Relaxed surfaces of Ba3Zr2S7 (Pnma)

Miller indices refer to the conventional cell with roughly a = 16.1 Å, b = 7.0 Å, c = 11.2 Å. A slab's termination, or an adsorbate's site, needn't be the most stable one. Unless it was free, the lattice is the bulk crystal's, which may come from another functional.

A (101) slab (48 Ba, 112 S and 32 Zr atoms), relaxed in r2SCAN+rVV10 with the first 108 atoms held:
192
Lattice="13.9813 0 0 0 19.6516 0 0 0 34.2312" pbc="T T F"
S 5.243 0.704 12.296
S 12.234 0.704 12.296
Zr 1.748 5.507 12.393
Zr 8.738 5.507 12.393
S 3.499 7.289 12.48
S 6.987 7.289 12.48
S 10.489 7.289 12.48
S 13.978 7.289 12.48
Ba 1.748 1.014 12.723
Ba 8.738 1.014 12.723
Zr 5.243 9.006 12.836
Zr 12.234 9.006 12.836
S 0.026 14.898 13.501
S 3.469 14.898 13.501
S 7.017 14.898 13.501
S 10.46 14.898 13.501
S 3.522 10.77 13.612
S 6.964 10.77 13.612
S 10.512 10.77 13.612
S 13.955 10.77 13.612
Zr 1.748 16.663 14.278
Zr 8.738 16.663 14.278
Ba 5.243 5.003 14.391
Ba 12.234 5.003 14.391
S 0.003 18.38 14.633
S 3.492 18.38 14.633
S 6.994 18.38 14.633
S 10.483 18.38 14.633
Zr 5.243 0.51 14.721
Zr 12.234 0.51 14.721
S 1.748 5.314 14.817
S 8.738 5.314 14.817
Ba 1.748 8.44 15.179
Ba 8.738 8.44 15.179
S 5.243 8.126 15.307
S 12.234 8.126 15.307
S 3.522 2.241 15.473
S 6.964 2.241 15.473
S 10.512 2.241 15.473
S 13.955 2.241 15.473
Zr 5.243 10.876 15.496
Zr 12.234 10.876 15.496
Ba 1.748 12.925 15.717
Ba 8.738 12.925 15.717
S 5.243 13.217 16.156
S 12.234 13.217 16.156
Ba 5.243 16.342 16.409
Ba 12.234 16.342 16.409
S 1.748 16.026 16.725
S 8.738 16.026 16.725
Ba 1.748 19.614 17.116
Ba 8.738 19.614 17.116
S 0.003 10.34 17.198
S 3.492 10.34 17.198
S 6.994 10.34 17.198
S 10.483 10.34 17.198
Zr 5.243 2.357 17.398
Zr 12.234 2.357 17.398
S 5.243 19.385 17.366
S 12.234 19.385 17.366
S 5.243 4.874 17.649
S 12.234 4.874 17.649
Ba 1.748 4.467 17.836
Ba 8.738 4.467 17.836
Ba 5.243 7.968 18.493
Ba 12.234 7.968 18.493
S 1.748 7.561 18.68
S 8.738 7.561 18.68
Zr 1.748 10.078 18.931
Zr 8.738 10.078 18.931
S 1.748 12.701 18.963
S 8.738 12.701 18.963
S 3.499 2.095 19.131
S 6.987 2.095 19.131
S 10.489 2.095 19.131
S 13.978 2.095 19.131
Ba 5.243 12.472 19.213
Ba 12.234 12.472 19.213
S 5.243 16.06 19.604
S 12.234 16.06 19.604
Ba 1.748 15.744 19.921
Ba 8.738 15.744 19.921
S 1.748 18.869 20.173
S 8.738 18.869 20.173
Ba 5.243 19.161 20.612
Ba 12.234 19.161 20.612
Zr 1.748 1.558 20.833
Zr 8.738 1.558 20.833
S 0.026 10.194 20.856
S 3.469 10.194 20.856
S 7.017 10.194 20.856
S 10.46 10.194 20.856
S 1.748 4.309 21.022
S 8.738 4.309 21.022
Ba 5.243 3.995 21.15
Ba 12.234 3.995 21.15
S 5.243 7.121 21.512
S 12.234 7.121 21.512
Zr 1.748 11.924 21.609
Zr 8.738 11.924 21.609
S 3.499 13.707 21.696
S 6.987 13.707 21.696
S 10.489 13.707 21.696
S 13.978 13.707 21.696
Ba 1.748 7.431 21.938
Ba 8.738 7.431 21.938
Zr 5.243 15.423 22.051
Zr 12.234 15.423 22.051
S 3.952 15.385 6.391
S 13.524 15.385 6.391
Ba 1.748 13.802 7.746
S 3.613 3.991 7.929
S 6.876 3.983 7.93
S 10.601 3.983 7.93
S 13.864 3.991 7.929
Zr 5.127 16.01 8.32
Zr 12.349 16.01 8.32
Ba 1.748 18.092 8.731
S 5.212 18.355 8.767
S 12.265 18.355 8.767
Ba 8.738 18.033 8.876
Ba 5.239 1.868 9.444
Ba 12.238 1.868 9.444
Zr 1.748 3.82 9.433
Zr 8.738 3.806 9.438
S 7.026 15.165 9.589
S 10.45 15.165 9.589
S 1.748 1.206 9.684
S 8.738 1.2 9.689
S 1.748 6.374 9.839
S 8.738 6.359 9.837
Ba 5.247 5.96 9.863
Ba 12.23 5.96 9.863
S 3.558 15.21 9.916
S 13.919 15.21 9.916
S 5.237 9.826 10.49
S 12.239 9.826 10.49
Ba 8.738 9.3 10.818
S 1.748 12.497 10.771
Ba 1.748 9.306 10.881
S 8.738 12.465 11.151
Zr 8.738 14.787 11.487
Ba 5.326 12.717 11.62
Ba 12.15 12.717 11.62
Zr 1.748 14.758 11.649
S 0.022 3.825 11.668
S 3.474 3.825 11.668
S 7.011 3.824 11.672
S 10.466 3.824 11.672
S 1.748 17.439 11.761
S 8.738 17.483 11.786
Ba 5.271 17.259 11.969
Ba 12.205 17.259 11.969
S 3.51 1.577 22.671
S 6.999 1.614 22.708
S 10.478 1.614 22.708
S 13.966 1.577 22.671
S 0.015 17.186 22.936
S 3.481 17.186 22.936
S 7.051 17.187 22.875
S 10.426 17.187 22.875
Ba 5.236 10.864 23.488
Ba 12.241 10.864 23.488
Zr 1.748 3.55 23.588
Zr 8.738 3.519 23.573
Zr 5.137 7.037 23.887
Zr 12.34 7.037 23.887
S 1.748 11.71 24.001
S 8.738 11.663 24.001
S 3.637 4.958 24.123
S 13.839 4.958 24.123
S 6.891 5.011 24.197
S 10.586 5.011 24.197
Ba 1.748 14.643 24.197
Ba 8.738 14.625 24.209
S 0.05 8.564 24.399
S 3.446 8.564 24.399
Ba 1.748 19.391 24.383
S 6.98 8.476 24.594
S 10.497 8.476 24.594
Zr 5.31 17.214 24.555
Zr 12.166 17.214 24.555
Ba 8.738 19.419 24.579
S 5.302 14.824 24.888
S 12.175 14.824 24.888
Ba 5.222 2.488 25.237
Ba 12.255 2.488 25.237
S 1.748 2.335 25.754
S 8.738 2.483 25.837
Ba 8.738 6.621 26.031
S 5.55 19.077 26.001
S 11.927 19.077 26.001

A (213) slab (48 Ba, 112 S and 32 Zr atoms), relaxed in r2SCAN+rVV10 with the first 74 atoms held:
192
Lattice="20.8579 0 0 -7.783 19.874 0 0 0 28.0969" pbc="T T F"
S 10.81 7.266 12.007
Zr -3.24 8.719 12.006
Ba 8.633 12.393 12.132
Zr -7.101 18.668 12.051
S 11.555 17.557 12.231
Ba 5.056 18.071 12.236
S 2.921 0.066 12.261
S 4.868 7.718 12.304
Zr 13.536 2.19 12.401
S 2.835 10.686 12.423
S -5.026 13.856 12.45
Ba 1.32 2.966 12.512
S 7.081 15.312 12.458
Ba 0.646 15.808 12.53
S 15.743 3.462 12.585
S 6.992 4.918 12.593
S -0.869 8.088 12.62
Zr 9.289 16.584 12.642
S -2.902 11.057 12.738
Ba 17.768 0.703 12.807
S 11.269 1.218 12.812
S -0.955 18.708 12.782
Ba 14.191 6.381 12.911
Zr 9.068 0.106 12.992
Zr 5.206 10.055 13.037
S 12.014 11.508 13.036
Ba 9.936 4.107 13.303
S 3.592 15.048 13.337
Zr -2.821 13.467 13.398
S 7.677 9.291 13.473
Ba 5.545 1.884 13.686
S 3.694 4.794 13.834
Ba 2.047 7.561 13.848
S 10.381 14.633 13.761
S -6.016 17.067 13.765
S 5.892 12.35 14.008
S -0.229 12.738 13.993
S 20.71 0.201 14.104
S 14.589 0.589 14.089
Ba 18.434 5.378 14.249
S 16.787 8.144 14.263
S -2.144 15.746 14.332
S 2.317 18.18 14.336
Ba 14.936 11.055 14.411
S 12.804 3.648 14.624
Zr -5.339 19.346 14.699
Ba 10.545 8.831 14.794
S 9.107 17.765 14.76
S 8.467 1.431 15.061
Zr 15.275 2.884 15.06
Zr 11.414 12.832 15.105
Ba 6.29 6.557 15.186
S 9.212 11.721 15.285
Ba 2.713 12.235 15.29
S 13.653 14.105 15.315
S 2.525 1.882 15.358
S 0.492 4.85 15.477
S 13.489 8.02 15.504
S 4.738 9.476 15.512
Zr 3.41 16.229 15.455
Ba -1.697 9.972 15.585
Ba 12.052 17.005 15.566
S 5.617 17.501 15.639
S -3.134 18.957 15.647
S 17.646 2.253 15.674
Zr 6.946 10.748 15.696
S 15.613 5.221 15.793
S -3.298 12.872 15.836
Ba 7.642 14.742 15.861
S 1.143 15.256 15.866
Ba 11.848 0.546 15.965
Zr -1.058 14.145 16.046
Zr 2.863 4.22 16.091
S 9.671 5.673 16.09
S 6.372 9.34 7.617
S -1.755 12.922 7.826
S 14.898 9.793 7.926
S 8.767 0.242 8.095
S 18.443 4.409 8.148
S 1.074 3.192 8.436
S 10.679 7.812 8.418
Ba 2.332 17.109 8.375
Zr 7.234 11.207 8.742
S 6.882 13.663 8.802
Ba 6.906 3.055 8.939
S 0.962 8.938 9.037
Ba 2.459 0.341 9.077
S 5.044 5.783 9.075
Zr -0.722 14.531 9.112
S -0.817 16.994 9.059
S 5.383 0.272 9.31
Zr 2.875 4.547 9.317
S 13.928 6.442 9.351
Ba 3.794 8.794 9.427
S 13.568 12.95 9.401
Ba 10.928 18.186 9.359
S 17.544 1.194 9.526
Zr 19.425 2.729 9.51
Ba 15.68 3.8 9.539
Zr 15.62 8.259 9.49
S 9.449 4.636 9.603
S -2.842 9.292 9.605
Ba -4.455 12.163 9.608
S 5.112 16.522 9.557
Ba -0.932 6.703 9.726
S 9.3 10.688 9.718
S 1.608 14.174 9.689
Ba 10.864 1.794 9.755
Ba 12.376 10.281 9.83
Zr 11.408 6.165 9.895
Zr -0.282 19.312 10.042
Zr 7.417 15.8 10.086
S -6.33 17.388 10.072
S 9.841 15.239 10.232
Ba 8.122 7.768 10.295
S 13.816 0.952 10.367
S -0.171 0.612 10.507
S 4.058 3.004 10.749
S 5.891 10.833 10.724
Ba -0.101 10.961 10.891
Ba 4.389 13.52 10.888
S 8.19 18.117 10.913
S 2.006 5.88 11.018
S 2.081 18.432 10.98
S 12.52 4.113 11.173
S 16.951 6.455 11.164
S -1.846 14.214 11.179
S 8.058 1.701 11.34
S 14.973 9.386 11.581
S 19.367 3.783 11.675
Zr 4.831 5.362 11.741
Ba 12.935 14.564 11.671
Ba -3.522 17.009 11.693
Zr 15.65 7.577 16.356
S 1.114 9.156 16.422
Ba -4.638 15.804 16.404
Ba -0.236 18.248 16.426
S 5.508 3.553 16.516
S 12.423 11.238 16.757
S 3.531 6.483 16.933
S 7.961 8.826 16.924
S -6.314 18.599 16.918
S -2.383 7.058 17.079
S 10.617 14.38 17.116
Ba -0.275 1.978 17.206
S 4.508 14.696 17.184
Ba 8.309 19.293 17.209
S 16.423 9.934 17.348
S 14.59 2.106 17.372
S -0.205 12.326 17.59
S 6.665 11.986 17.73
Ba 12.359 5.171 17.802
S 2.858 17.573 17.865
S -1.829 15.424 18.025
Zr 5.282 17.013 18.011
Zr 12.98 13.501 18.055
Zr 9.073 6.774 18.201
Ba 8.105 2.658 18.267
Ba 9.617 11.144 18.342
S 11.181 2.251 18.379
Ba 0.555 6.236 18.371
S 11.09 18.639 18.408
Ba 4.079 0.776 18.489
S 2.465 3.647 18.492
S 11.032 8.302 18.494
S 7.586 16.29 18.54
Zr 4.861 4.679 18.607
Ba 4.801 9.139 18.558
Zr 1.056 10.209 18.587
S 2.937 11.744 18.571
Ba 16.687 4.145 18.67
S 6.553 6.497 18.746
Ba 1.77 14.627 18.738
S -0.87 19.862 18.695
Zr -3.252 8.392 18.78
S 15.099 12.667 18.787
S 15.437 7.155 19.022
Ba -2.836 12.598 19.019
S 13.515 15.819 19.038
Zr 13.42 18.281 18.985
S -1.339 4.001 19.06
Ba 13.575 9.883 19.158
S 5.817 19.15 19.295
Zr 13.247 1.732 19.355
S 9.802 5.127 19.679
S -1.451 9.747 19.661
Ba 10.366 15.703 19.722
S 2.038 8.529 19.949
S 11.714 12.697 20.002
S 5.583 3.146 20.171
S 1.379 0.016 20.271
S 14.109 3.599 20.48

A (112) slab (36 Ba, 84 S and 24 Zr atoms), relaxed in r2SCAN+rVV10 with the first 64 atoms held:
144
Lattice="17.5768 0 0 -5.5606 17.0489 0 0 0 29.309" pbc="T T F"
S 13.61 3.5 12.125
S 0.827 13.885 12.136
S 3.181 0.022 12.17
Zr 5.038 6.146 12.18
S 6.837 4.464 12.399
S 4.236 13.042 12.446
Zr 8.83 2.96 12.531
S 7.799 12.529 12.491
Zr 15.203 1.55 12.553
S 14.235 8.517 12.638
S 10.673 9.031 12.594
S 17.195 0.046 12.685
S 3.274 4.488 12.914
S 0.068 7.674 12.948
Zr -4.143 15.413 12.904
S 10.423 1.01 12.959
S 6.858 1.18 13.268
S -2.536 13.442 13.365
S 11.476 13.77 13.492
Ba 5.302 10.153 13.561
S 8.225 16.899 13.562
Ba 15.481 5.595 13.898
S 2.02 10.567 13.863
Ba 8.867 6.729 14.034
Zr 2.244 13.11 13.954
Ba 1.387 2.251 14.227
S 12.199 5.95 14.269
Zr 12.436 8.522 14.334
Ba 6.005 14.862 14.428
S 5.45 6.873 14.508
S 2.844 15.46 14.562
Ba -0.573 15.948 14.642
Ba -1.312 10.437 14.667
S 12.848 10.926 14.747
S 15.802 2.464 14.801
Ba 9.687 11.523 14.881
Zr 8.816 0.814 14.975
S 9.053 3.386 15.04
Ba 2.288 7.085 15.082
Ba 12.385 2.607 15.275
Ba 5.771 3.741 15.411
Zr -4.129 13.275 15.355
S -3.905 15.818 15.446
S 7.466 9.486 15.747
Ba 10.389 16.233 15.748
S 4.215 12.615 15.816
S 0.651 12.944 15.944
S 14.394 8.157 16.041
S 10.829 8.326 16.35
S 3.607 1.663 16.361
S 0.401 4.848 16.395
Zr 2.257 10.972 16.405
S 4.057 9.29 16.624
S 10.58 0.306 16.715
S 7.017 0.819 16.671
Zr 12.422 6.376 16.778
Zr 6.05 7.786 16.756
S 7.892 13.857 16.818
S 14.415 4.872 16.91
S 11.455 13.343 16.863
Zr 16.215 3.19 17.129
S 0.494 9.314 17.139
S 7.642 5.836 17.184
S -2.713 12.5 17.173
S 11.483 15.682 7.534
S -3.339 12.389 8.122
S 7.332 8.044 8.232
S 0.109 12.295 8.205
S 3.264 8.347 8.278
Zr 12.218 13.676 8.496
S 13.099 4.103 8.677
Zr -1.53 10.655 8.784
S -0.006 8.678 9.032
S 3.687 13.687 9.129
S 14.105 9.085 9.366
Zr 5.273 8.228 9.492
Ba 7.933 5.367 9.559
S 10.544 12.342 9.559
Ba 0.338 0.577 9.718
S 4.834 5.463 9.737
S 14.859 1.072 10.031
Ba 2.283 10.932 10.002
Ba 11.669 1.713 10.144
Zr 14.958 3.681 10.098
S 5.566 10.705 10.09
S 8.3 2.025 10.171
Ba -1.426 14.048 10.198
Ba 1.68 6.278 10.294
S -1.92 6.019 10.444
Ba 8.557 10.127 10.416
Zr 5.559 13.214 10.462
S -4.442 14.725 10.489
S 6.351 15.53 10.648
Ba 12.57 6.665 10.665
Zr -1.436 8.389 11.049
Ba 5.104 2.384 11.144
S -1.286 11.007 11.238
S -0.34 3.199 11.322
Ba 9.386 14.809 11.282
Ba 3.07 15.979 11.26
Ba 12.994 11.319 11.49
S 10.234 4.727 11.604
S 7.032 7.728 11.651
S 3.6 8.14 11.766
S 0.075 1.196 17.543
S 14.22 1.608 17.658
S 11.018 4.609 17.705
Ba 2.698 15.066 17.819
S 4.016 6.137 17.987
Ba 12.622 10.406 18.049
Ba 6.306 11.577 18.027
S -0.6 15.379 18.071
Ba -1.429 6.952 18.165
Zr 5.111 0.947 18.26
Ba 8.682 2.671 18.644
S 9.341 10.855 18.661
S 2.556 11.661 18.82
Zr 10.132 13.171 18.847
S 5.595 3.317 18.865
Ba 7.135 16.258 18.893
Ba 1.996 3.058 19.015
S 12.952 7.311 19.138
Ba -0.46 12.337 19.111
Zr 6.294 5.656 19.21
Ba 9.583 7.623 19.165
S 10.126 15.68 19.219
S 6.393 8.264 19.278
Ba -4.168 15.453 19.307
S -1.159 3.874 19.572
Ba 3.337 8.759 19.591
Zr 15.979 1.108 19.817
Ba 13.319 3.969 19.75
S 5.147 14.043 19.75
S 7.147 0.251 19.943
S 12.004 12.698 20.18
S 3.681 0.658 20.277
Zr -0.356 15.73 20.525
S 8.153 5.233 20.632
Zr 3.474 12.709 20.813
S 0.411 0.989 21.031
S 13.92 1.292 21.077
S -1.994 14.09 21.104
S 1.453 13.996 21.187
S 4.208 10.703 21.775

A (112) slab (60 Ba, 140 S and 40 Zr atoms), relaxed in r2SCAN+rVV10 with the first 64 atoms held:
240
Lattice="17.5768 0 0 -5.5606 17.0489 0 0 0 37.7585" pbc="T T F"
S 10.829 8.326 16.35
S 3.607 1.663 16.361
S 0.401 4.848 16.395
Zr 2.257 10.972 16.405
S 4.057 9.29 16.624
S 10.58 0.306 16.715
S 7.017 0.819 16.671
Zr 12.422 6.376 16.778
Zr 6.05 7.786 16.756
S 7.892 13.857 16.818
S 14.415 4.872 16.91
S 11.455 13.343 16.863
Zr 16.215 3.19 17.129
S 0.494 9.314 17.139
S 7.642 5.836 17.184
S -2.713 12.5 17.173
S 4.078 6.006 17.493
S 0.244 1.219 17.59
S 14.256 1.547 17.717
S 11.006 4.676 17.787
Ba 2.522 14.979 17.786
Ba 12.7 10.421 18.123
S -0.76 15.393 18.088
Zr 5.024 0.887 18.179
Ba 6.086 11.555 18.259
Ba -1.393 7.077 18.452
S 9.418 10.776 18.494
Zr 9.655 13.348 18.559
Ba 8.785 2.639 18.653
S 2.669 11.699 18.732
S 5.624 3.237 18.787
Ba 2.207 3.725 18.867
Ba -4.092 15.263 18.892
S 13.022 7.29 19.026
S 10.068 15.752 18.972
Ba 6.906 16.349 19.106
Zr 6.036 5.64 19.199
S 6.273 8.212 19.265
Ba -0.492 11.911 19.307
Ba 9.605 7.433 19.499
Zr 16.228 1.052 19.58
Ba 2.991 8.567 19.636
S -1.125 3.595 19.67
S 6.996 0.393 20.041
Ba 13.17 4.01 19.972
S 4.686 14.312 19.972
S 3.431 0.721 20.169
S 11.614 12.983 20.266
S 0.827 6.489 20.585
S -2.379 9.674 20.62
S 8.049 13.152 20.574
Zr -0.523 15.798 20.63
S 1.276 14.116 20.849
S 7.799 5.132 20.94
S 4.236 5.645 20.895
S 10.673 1.634 21.043
Zr 9.642 11.202 21.002
Zr 3.269 12.612 20.981
S 14.235 1.12 21.088
S 11.635 9.698 21.134
S 0.068 0.277 21.398
Zr 13.434 8.016 21.354
S 4.862 10.662 21.409
S -2.286 14.14 21.364
S 11.321 15.398 7.396
S 7.3 7.969 8.161
S 3.271 8.287 8.151
S -3.429 12.201 8.158
S 0.051 12.218 8.192
Zr 12.161 13.538 8.524
S 13.329 4.095 8.598
Zr -1.562 10.567 8.779
S -0.046 3.447 9.033
S -0.034 8.604 9.02
S 3.618 13.654 9.124
Ba 0.275 0.477 9.324
Zr 5.247 8.153 9.415
S 14.12 8.876 9.396
Ba 7.912 5.338 9.557
S 10.499 12.24 9.65
S 4.841 5.416 9.747
Zr 15.244 3.607 9.87
Ba 1.637 6.119 9.911
Ba 2.261 10.808 9.907
S 5.524 10.645 9.998
S 14.916 1.013 10.132
S 8.198 1.952 10.062
Ba 11.791 1.796 10.202
Ba -1.456 13.973 10.236
Ba 8.521 10.01 10.339
Zr 5.479 13.142 10.448
S -4.492 14.699 10.448
S 6.316 15.45 10.718
Ba 12.679 6.405 10.789
S -1.737 5.818 10.867
Zr -1.466 8.296 11.051
Ba 5.026 2.408 11.19
S -1.33 10.95 11.225
Ba 9.334 14.729 11.23
Ba 3.049 15.965 11.272
Ba 12.986 11.18 11.437
S 10.275 4.546 11.472
S 6.976 7.698 11.613
S 3.498 8.085 11.682
S -2.345 17.021 12.115
S 13.834 3.478 12.165
Zr 4.963 6.193 12.174
Zr 8.736 2.823 12.333
S 0.759 14.049 12.265
S 7.637 12.382 12.429
S 4.136 12.928 12.425
S 17.344 0.337 12.481
S 6.882 4.466 12.511
Zr 15.113 1.405 12.639
S 10.613 8.98 12.596
S 14.18 8.442 12.675
Zr -4.176 15.443 12.883
S 10.442 0.976 12.958
S 3.239 4.439 12.963
S 0.017 7.859 12.978
S 6.856 1.113 13.242
S -2.629 13.438 13.314
Ba 5.312 10.142 13.436
S 11.412 13.968 13.489
S 8.203 16.843 13.691
S 1.999 10.564 13.894
Zr 2.197 13.096 13.967
Ba 15.49 5.774 14.059
Ba 8.853 6.637 14.062
Ba 1.491 2.227 14.329
S 12.194 5.925 14.274
Zr 12.379 8.524 14.324
Ba 5.996 14.677 14.282
S 5.449 6.83 14.541
Ba -1.293 10.406 14.598
S 2.902 15.446 14.567
Ba -0.556 15.908 14.628
S 15.97 2.542 14.686
S 12.768 10.967 14.677
Ba 9.586 11.561 14.802
Zr 8.848 0.826 14.988
S 9.066 3.333 14.982
Ba 2.291 7.132 15.029
Ba 12.308 2.658 15.305
Zr -4.138 13.263 15.359
S -3.897 15.842 15.399
Ba 5.795 3.764 15.451
S 7.454 9.481 15.73
S 4.194 12.62 15.823
Ba 10.419 16.224 15.822
S 0.625 12.949 15.971
S 14.361 8.198 16.06
S 1.33 10.791 21.699
S 15.067 6.039 21.788
Ba 5.272 2.765 21.937
S 11.497 6.368 21.935
S 8.237 9.507 22.029
Ba 9.896 15.224 22.307
S 2.011 3.146 22.36
Zr 2.253 5.726 22.4
Ba 3.383 16.33 22.454
Ba 13.4 11.856 22.729
Zr 12.404 1.113 22.771
S 6.626 15.656 22.776
Ba 6.105 7.428 22.956
Ba 16.248 3.08 23.13
S 2.923 8.021 23.081
S -0.279 16.446 23.073
S 12.789 3.542 23.191
Ba -0.592 8.583 23.161
S 10.242 12.158 23.218
Zr 3.313 10.464 23.434
Ba -3.377 16.761 23.43
Ba 9.695 4.311 23.476
S 3.497 13.063 23.485
Ba 6.839 12.351 23.697
Ba 0.201 13.214 23.699
Zr 13.494 5.892 23.791
S 13.692 8.424 23.864
S 7.489 2.145 24.067
S 4.279 5.021 24.27
Ba 10.379 8.847 24.322
S 0.744 5.55 24.445
S 14.396 0.826 24.516
S 10.81 0.963 24.801
S -1.903 11.13 24.78
S 12.452 14.55 24.796
Zr 2.29 3.545 24.875
Zr 6.139 0.534 25.12
S 1.512 10.546 25.083
S 5.078 10.008 25.162
S 8.809 14.523 25.248
S 3.908 1.602 25.277
S 11.556 6.061 25.333
S 8.054 6.607 25.33
Zr 6.956 16.165 25.425
S 14.933 4.939 25.493
S 0.46 1.967 25.643
Zr 10.728 12.795 25.585
S 1.857 15.511 25.594
S 12.194 10.903 26.076
S 8.716 11.29 26.146
Ba 2.705 7.808 26.322
S 5.416 14.443 26.286
Ba 12.643 3.023 26.487
Ba 6.358 4.259 26.528
S -0.556 8.039 26.534
Ba 10.665 16.58 26.569
Zr -0.419 10.692 26.707
S -0.149 13.17 26.892
S 9.376 3.539 27.041
Ba 3.012 12.583 26.969
S 2.606 4.289 27.31
Zr 10.212 5.846 27.311
Ba 7.17 8.979 27.42
Ba -0.43 5.015 27.523
Ba 9.461 0.144 27.556
S 6.336 0.927 27.626
S 7.494 17.036 27.696
S 10.167 8.343 27.76
Ba -3.523 12.87 27.847
Ba 13.43 8.18 27.852
Zr 0.447 15.381 27.888
S 10.85 13.572 28.012
S 5.192 6.748 28.109
Ba 7.779 13.65 28.201
Zr 10.444 10.835 28.343
Ba 3.401 1.462 28.434
S 1.572 10.112 28.363
S 12.074 5.334 28.635
S -1.852 10.384 28.739
S -1.84 15.541 28.726
Zr -0.323 8.421 28.979
Zr 3.53 5.45 29.234
S 2.363 14.894 29.161
S -1.937 6.77 29.567
S 1.544 6.787 29.6
S 12.42 10.701 29.608
S 8.391 11.019 29.597
S 4.371 3.591 30.363

A (312) slab (48 Ba, 112 S and 32 Zr atoms), relaxed in r2SCAN+rVV10 with the first 74 atoms held:
192
Lattice="17.9328 0 0 -1.582 20.7978 0 0 0 29.4516" pbc="T T F"
Zr 6.654 11.153 12.223
Zr 0.413 14.554 12.17
Ba 15.775 19.66 12.201
Ba 12.262 9.051 12.318
Ba 15.375 2.967 12.361
S -0.617 16.853 12.389
S 7.722 5.07 12.638
S 13.89 6.245 12.647
Ba 10.381 13.146 12.632
S 0.606 1.782 12.87
S 9.076 16 12.862
S 9.567 1.929 12.995
S 2.785 15.203 12.963
S 4.497 12.024 13.062
S 9.697 19.547 13.094
S 13.458 12.171 13.187
S 3.406 18.75 13.195
Ba 3.683 0.807 13.425
S 0.174 7.708 13.41
S 6.343 8.883 13.42
Ba 1.802 4.902 13.739
Ba 16.622 10.985 13.696
S 13.099 17.897 13.668
Zr 7.41 2.8 13.834
Ba 14.641 15.091 13.857
Zr 12.07 20.197 13.887
Ba 11.116 4.56 14.018
Zr 2.449 12.964 14.146
Zr 8.691 9.54 14.18
Ba 6.021 14.887 14.247
S 12.697 1.805 14.313
S 5.038 3.708 14.309
S 9.867 7.418 14.341
S 7.609 12.057 14.493
S 15.809 0.397 14.57
S 0.101 13.842 14.635
S 6.847 0.549 14.689
S 1.767 10.639 14.763
S 6.931 18.144 14.817
S 10.739 10.791 14.881
S -0.577 19.929 14.958
S 16.68 3.77 15.11
S 3.576 7.48 15.142
S 13.851 9.383 15.139
Ba 1.011 17.1 15.204
Zr -0.076 1.648 15.271
Zr 4.583 19.022 15.306
Ba 15.432 6.628 15.434
Zr 1.204 8.388 15.618
Zr 12.895 11.789 15.565
Ba 10.325 16.896 15.595
Ba 6.812 6.287 15.712
Ba 9.925 0.203 15.756
S 11.866 14.089 15.784
S 2.272 2.305 16.032
S 8.44 3.48 16.041
Ba 4.931 10.381 16.027
S 3.626 13.236 16.256
S 11.507 19.815 16.264
S 15.268 12.439 16.358
S 2.535 19.962 16.389
S 16.98 9.26 16.457
S 4.247 16.783 16.488
S 8.008 9.407 16.582
S 15.889 15.986 16.59
S 12.657 4.944 16.805
S 0.892 6.119 16.814
Ba 14.584 18.84 16.819
Ba 14.285 2.137 17.134
Ba 11.172 8.221 17.09
S 7.649 15.133 17.062
Zr 1.96 0.036 17.228
Ba 9.19 12.326 17.251
Zr 6.619 17.433 17.281
S -0.234 6.073 7.608
S 9.036 8.626 8.148
S 1.692 2.991 8.186
S 11.392 4.904 8.157
S 3.527 16.173 8.267
S 14.436 13.313 8.405
S 6.707 14.908 8.468
Zr 17.394 4.058 8.743
Zr 10.86 7.191 8.739
Ba 13.518 1.851 8.836
Ba 8.394 11.708 8.875
S 10.023 14.975 8.954
Zr 5.571 17.138 8.954
Ba 4.784 1.449 9.085
Ba 2.635 6.001 9.112
Zr 12.138 13.921 9.164
S 6.132 4.62 9.292
S 14.904 4.594 9.284
S 13.113 7.898 9.324
Ba -0.097 11.623 9.343
S 4.657 19.456 9.26
S 16.741 1.628 9.649
S 1.244 8.888 9.621
Ba 15.781 15.968 9.574
S 8.116 17.971 9.594
S 10.696 0.716 9.716
S 0.814 14.779 9.731
S 14.19 18.338 9.832
S 5.737 10.398 10.047
S 11.716 11.715 10.028
Ba 9.107 3.533 10.147
Ba 4.174 13.79 10.238
Zr 1.189 1.931 10.448
Zr 12.973 5.567 10.424
Ba 16.654 7.381 10.423
S 0.725 20.57 10.41
Ba 7.246 7.607 10.622
Zr 8.008 15.751 10.569
Ba 2.175 17.716 10.558
S 15.328 10.171 10.811
Zr 14.204 12.264 10.816
Ba 11.424 17.795 10.854
S 0.199 4.675 10.963
S 10.459 6.502 11.03
S 3.259 3.166 11.23
S 12.887 14.887 11.18
S 12.275 3.36 11.279
S 7.448 13.317 11.291
S 5.614 16.462 11.363
S 13.982 0.164 11.461
S 6.501 1.883 11.521
S 16.114 13.517 11.59
Zr 5.411 4.368 11.661
S 4.231 6.507 11.725
S 9.085 10.187 11.746
S 1.347 12.127 11.846
Ba 6.45 19.716 11.797
Zr 11.584 0.972 11.934
Ba 2.95 9.323 12.092
Ba 5.665 1.865 17.36
Zr 14.963 10.216 17.517
S 5.685 19.859 17.606
S 17.462 1.001 17.706
S 4.384 4.681 17.726
Ba 0.582 12.27 17.654
Zr 3.204 6.82 17.791
S 2.114 9.306 17.93
S 8.851 18.47 17.862
S 12.565 11.025 17.991
S 1.418 15.524 18.088
S 14.272 7.828 18.173
S 5.355 8.022 18.221
S -0.415 18.669 18.16
S 12.078 17.099 18.272
S 16.088 4.687 18.421
S 8.415 6.514 18.489
S 11.22 1.018 18.641
Ba 13.541 14.191 18.597
Zr 10.761 19.722 18.636
Ba 1.368 3.581 18.829
Ba 4.858 14.27 18.894
Zr -0.975 16.236 18.883
Ba 9.894 3.808 19.028
Zr 13.575 5.622 19.028
Zr 7.425 9.257 19.003
S 6.307 11.416 19.042
Ba 2.859 18.196 19.213
Ba -0.493 7.656 19.304
S 2.878 0.79 19.404
S 13.249 20.271 19.423
S 10.775 13.649 19.62
S 15.851 10.473 19.735
S 6.219 17.207 19.721
S 7.37 2.301 19.831
S 9.806 9.56 19.802
S 16.849 14.015 19.857
Ba 9.184 16.018 19.877
S 13.434 3.291 20.128
Ba 7.129 20.363 20.109
S 2.483 6.569 20.159
S 11.644 6.594 20.168
S 2.375 12.53 20.192
Ba 5.98 5.187 20.34
Zr 12.827 18.065 20.287
Ba 3.831 9.739 20.366
Zr 1.461 14.848 20.498
S 14.942 17.012 20.498
Ba 13.029 9.338 20.616
Ba -1.362 20.279 20.577
Zr 15.687 3.997 20.712
Zr 9.153 7.131 20.709
S 0.325 17.079 20.984
S 10.529 18.673 21.046
S 3.506 15.813 21.185
S 17.511 2.562 21.303
S 15.155 6.285 21.294
S 6.922 8.197 21.265
S 8.849 5.115 21.844
